Relaxed structures from a DFT study of NH2NH adsorbed on Mo(110) precovered with 5.3 Br per nm²

They can include metastable forms and reference structures, such as a clean host or a free molecule. Learned potentials proposed many of the starting structures, and made any amorphous part.

A slab (Br6H3Mo64N2), relaxed in rev-vdW-DF2 with the first 32 atoms held:
75
Lattice="10.9074 0 0 -3.6358 10.2836 0 0 0 22.5" pbc="T T F"
Mo 0 0 6
Mo 2.727 0 6
Mo 5.454 0 6
Mo 8.181 0 6
Mo -0.909 2.571 6
Mo 1.818 2.571 6
Mo 4.545 2.571 6
Mo 7.272 2.571 6
Mo -1.818 5.142 6
Mo 0.909 5.142 6
Mo 3.636 5.142 6
Mo 6.363 5.142 6
Mo -2.727 7.713 6
Mo 0 7.713 6
Mo 2.727 7.713 6
Mo 5.454 7.713 6
Mo 0.909 1.285 8.226
Mo 3.636 1.285 8.226
Mo 6.363 1.285 8.226
Mo 9.089 1.285 8.226
Mo 0 3.856 8.226
Mo 2.727 3.856 8.226
Mo 5.454 3.856 8.226
Mo 8.181 3.856 8.226
Mo -0.909 6.427 8.226
Mo 1.818 6.427 8.226
Mo 4.545 6.427 8.226
Mo 7.272 6.427 8.226
Mo -1.818 8.998 8.226
Mo 0.909 8.998 8.226
Mo 3.636 8.998 8.226
Mo 6.363 8.998 8.226
Mo 10.899 0.017 10.41
Mo -1.803 5.125 10.426
Mo 0.923 5.151 10.44
Mo 3.619 5.156 10.447
Mo 1.813 2.57 10.476
Mo 4.54 2.567 10.462
Mo 7.277 2.573 10.493
Mo 9.996 2.572 10.457
Mo 6.362 5.145 10.488
Mo -2.727 7.718 10.48
Mo -0.006 7.707 10.457
Mo 2.731 7.711 10.472
Mo 5.471 7.716 10.461
Mo -0.912 10.282 10.482
Mo 1.826 10.273 10.457
Mo 4.538 10.276 10.452
Mo 9.193 1.217 12.579
Mo 3.702 1.256 12.581
Mo -0.07 3.917 12.555
Mo 5.367 3.859 12.554
Mo 7.33 6.328 12.592
Mo -0.891 6.417 12.65
Mo 1.805 6.427 12.561
Mo 3.672 8.961 12.577
Mo -1.904 9.074 12.574
Mo 0.961 1.294 12.694
Mo 6.335 1.286 12.71
Mo 2.731 3.86 12.717
Mo 0.904 8.993 12.709
Mo 6.321 9.038 12.682
Mo 8.15 3.837 12.758
Mo 4.574 6.474 12.769
N 6.133 6.74 14.314
Br 9.827 2.752 14.725
Br 2.539 1.982 14.805
Br 6.398 3.192 14.834
Br 2.918 5.712 14.816
Br -0.826 8.07 14.774
N 6.279 8.123 14.752
Br 2.559 9.732 14.801
H 6.149 6.104 15.124
H 7.145 8.236 15.299
H 5.468 8.422 15.314

A slab (Br6H3Mo64N2), relaxed in rev-vdW-DF2 with the first 32 atoms held:
75
Lattice="10.9074 0 0 -3.6358 10.2836 0 0 0 22.5" pbc="T T F"
Mo 0 0 6
Mo 2.727 0 6
Mo 5.454 0 6
Mo 8.181 0 6
Mo -0.909 2.571 6
Mo 1.818 2.571 6
Mo 4.545 2.571 6
Mo 7.272 2.571 6
Mo -1.818 5.142 6
Mo 0.909 5.142 6
Mo 3.636 5.142 6
Mo 6.363 5.142 6
Mo -2.727 7.713 6
Mo 0 7.713 6
Mo 2.727 7.713 6
Mo 5.454 7.713 6
Mo 0.909 1.285 8.226
Mo 3.636 1.285 8.226
Mo 6.363 1.285 8.226
Mo 9.089 1.285 8.226
Mo 0 3.856 8.226
Mo 2.727 3.856 8.226
Mo 5.454 3.856 8.226
Mo 8.181 3.856 8.226
Mo -0.909 6.427 8.226
Mo 1.818 6.427 8.226
Mo 4.545 6.427 8.226
Mo 7.272 6.427 8.226
Mo -1.818 8.998 8.226
Mo 0.909 8.998 8.226
Mo 3.636 8.998 8.226
Mo 6.363 8.998 8.226
Mo 10.902 0.013 10.403
Mo 3.616 5.152 10.447
Mo 8.181 0.008 10.47
Mo 1.82 2.564 10.453
Mo 4.545 2.567 10.475
Mo 7.258 2.577 10.467
Mo 9.986 2.57 10.467
Mo -1.803 5.133 10.451
Mo 0.903 5.142 10.478
Mo 6.356 5.144 10.481
Mo -2.716 7.716 10.476
Mo -0.011 7.721 10.457
Mo 2.732 7.71 10.476
Mo 5.474 7.709 10.456
Mo -0.901 10.282 10.478
Mo 1.829 10.274 10.458
Mo 1.781 6.454 12.545
Mo -1.899 9.059 12.548
Mo 9.156 1.236 12.561
Mo 3.694 1.259 12.573
Mo 0.015 3.823 12.564
Mo 5.393 3.873 12.56
Mo 7.293 6.366 12.586
Mo 3.691 8.961 12.575
Mo 0.908 1.329 12.661
Mo 6.361 1.282 12.725
Mo 8.172 3.842 12.729
Mo 2.734 3.864 12.733
Mo -0.948 6.423 12.738
Mo 0.909 9.008 12.722
Mo 6.324 9.025 12.681
Mo 4.58 6.464 12.782
N 6.126 6.744 14.336
Br 2.422 1.976 14.78
Br 6.483 3.127 14.809
Br -1.035 4.6 14.812
Br 2.904 5.697 14.792
N 6.27 8.13 14.765
Br -0.811 8.267 14.789
Br 2.604 9.717 14.817
H 6.156 6.11 15.147
H 7.134 8.251 15.313
H 5.457 8.433 15.321

A slab (Br6H3Mo64N2), relaxed in rev-vdW-DF2 with the first 32 atoms held:
75
Lattice="10.9074 0 0 -3.6358 10.2836 0 0 0 22.5" pbc="T T F"
Mo 0 0 6
Mo 2.727 0 6
Mo 5.454 0 6
Mo 8.181 0 6
Mo -0.909 2.571 6
Mo 1.818 2.571 6
Mo 4.545 2.571 6
Mo 7.272 2.571 6
Mo -1.818 5.142 6
Mo 0.909 5.142 6
Mo 3.636 5.142 6
Mo 6.363 5.142 6
Mo -2.727 7.713 6
Mo 0 7.713 6
Mo 2.727 7.713 6
Mo 5.454 7.713 6
Mo 0.909 1.285 8.226
Mo 3.636 1.285 8.226
Mo 6.363 1.285 8.226
Mo 9.089 1.285 8.226
Mo 0 3.856 8.226
Mo 2.727 3.856 8.226
Mo 5.454 3.856 8.226
Mo 8.181 3.856 8.226
Mo -0.909 6.427 8.226
Mo 1.818 6.427 8.226
Mo 4.545 6.427 8.226
Mo 7.272 6.427 8.226
Mo -1.818 8.998 8.226
Mo 0.909 8.998 8.226
Mo 3.636 8.998 8.226
Mo 6.363 8.998 8.226
Mo 5.436 0.002 10.442
Mo 1.81 2.582 10.407
Mo -3.623 10.28 10.443
Mo 7.286 2.55 10.468
Mo 4.561 2.565 10.475
Mo 9.99 2.588 10.469
Mo 0.899 5.141 10.467
Mo 3.642 5.136 10.452
Mo 6.37 5.14 10.48
Mo 9.074 5.155 10.466
Mo -2.727 7.713 10.481
Mo 0.011 7.703 10.461
Mo 2.72 7.712 10.477
Mo 5.44 7.724 10.456
Mo -0.899 10.276 10.474
Mo 4.534 10.279 10.473
Mo 3.564 1.344 12.531
Mo 0.085 3.826 12.547
Mo 9.16 1.306 12.572
Mo 5.539 3.827 12.584
Mo 1.847 6.391 12.565
Mo 7.224 6.462 12.566
Mo -1.782 8.957 12.565
Mo 3.583 9.043 12.557
Mo 0.89 1.296 12.653
Mo 2.729 3.899 12.657
Mo -0.925 6.413 12.736
Mo 4.546 6.422 12.724
Mo 0.903 8.984 12.741
Mo 6.363 9.042 12.734
Mo 6.357 1.304 12.778
Mo 8.174 3.828 12.787
N 8.573 2.315 14.341
Br 4.483 0.484 14.813
N 7.345 1.708 14.803
Br 4.262 4.531 14.786
Br 8.28 5.65 14.812
Br 0.768 7.139 14.807
Br 4.707 8.259 14.792
Br -2.867 9.918 14.78
H 9.217 2.497 15.122
H 7.537 0.852 15.345
H 6.788 2.359 15.376

A slab (Br6Mo64), relaxed in rev-vdW-DF2 with the first 32 atoms held:
70
Lattice="10.9074 0 0 -3.6358 10.2836 0 0 0 22.5" pbc="T T F"
Mo 0 0 6
Mo 2.727 0 6
Mo 5.454 0 6
Mo 8.181 0 6
Mo -0.909 2.571 6
Mo 1.818 2.571 6
Mo 4.545 2.571 6
Mo 7.272 2.571 6
Mo -1.818 5.142 6
Mo 0.909 5.142 6
Mo 3.636 5.142 6
Mo 6.363 5.142 6
Mo -2.727 7.713 6
Mo 0 7.713 6
Mo 2.727 7.713 6
Mo 5.454 7.713 6
Mo 0.909 1.285 8.226
Mo 3.636 1.285 8.226
Mo 6.363 1.285 8.226
Mo 9.089 1.285 8.226
Mo 0 3.856 8.226
Mo 2.727 3.856 8.226
Mo 5.454 3.856 8.226
Mo 8.181 3.856 8.226
Mo -0.909 6.427 8.226
Mo 1.818 6.427 8.226
Mo 4.545 6.427 8.226
Mo 7.272 6.427 8.226
Mo -1.818 8.998 8.226
Mo 0.909 8.998 8.226
Mo 3.636 8.998 8.226
Mo 6.363 8.998 8.226
Mo -1.804 5.122 10.446
Mo 0.926 5.152 10.438
Mo 3.633 5.159 10.448
Mo 5.465 7.723 10.425
Mo 7.254 10.277 10.432
Mo 8.155 0.002 10.46
Mo 1.812 2.566 10.473
Mo 4.546 2.568 10.471
Mo 7.274 2.577 10.499
Mo 9.993 2.573 10.463
Mo 6.383 5.142 10.477
Mo -2.717 7.703 10.473
Mo -0.006 7.707 10.464
Mo 2.723 7.722 10.476
Mo -0.91 10.277 10.485
Mo 1.828 10.27 10.453
Mo 3.71 1.254 12.578
Mo 9.179 1.253 12.568
Mo -0.058 3.916 12.574
Mo 5.398 3.884 12.562
Mo -0.867 6.409 12.643
Mo 1.792 6.42 12.579
Mo 7.259 6.419 12.561
Mo 3.718 8.953 12.577
Mo 6.373 9.005 12.607
Mo -1.923 9.055 12.61
Mo 0.949 1.279 12.691
Mo 6.333 1.288 12.738
Mo 2.709 3.849 12.712
Mo 4.563 6.408 12.652
Mo 0.907 8.985 12.719
Mo 8.157 3.851 12.765
Br 9.817 2.765 14.726
Br -0.777 8.072 14.749
Br 2.524 2.015 14.774
Br 6.401 3.14 14.812
Br 3.076 5.723 14.768
Br 2.562 9.727 14.765
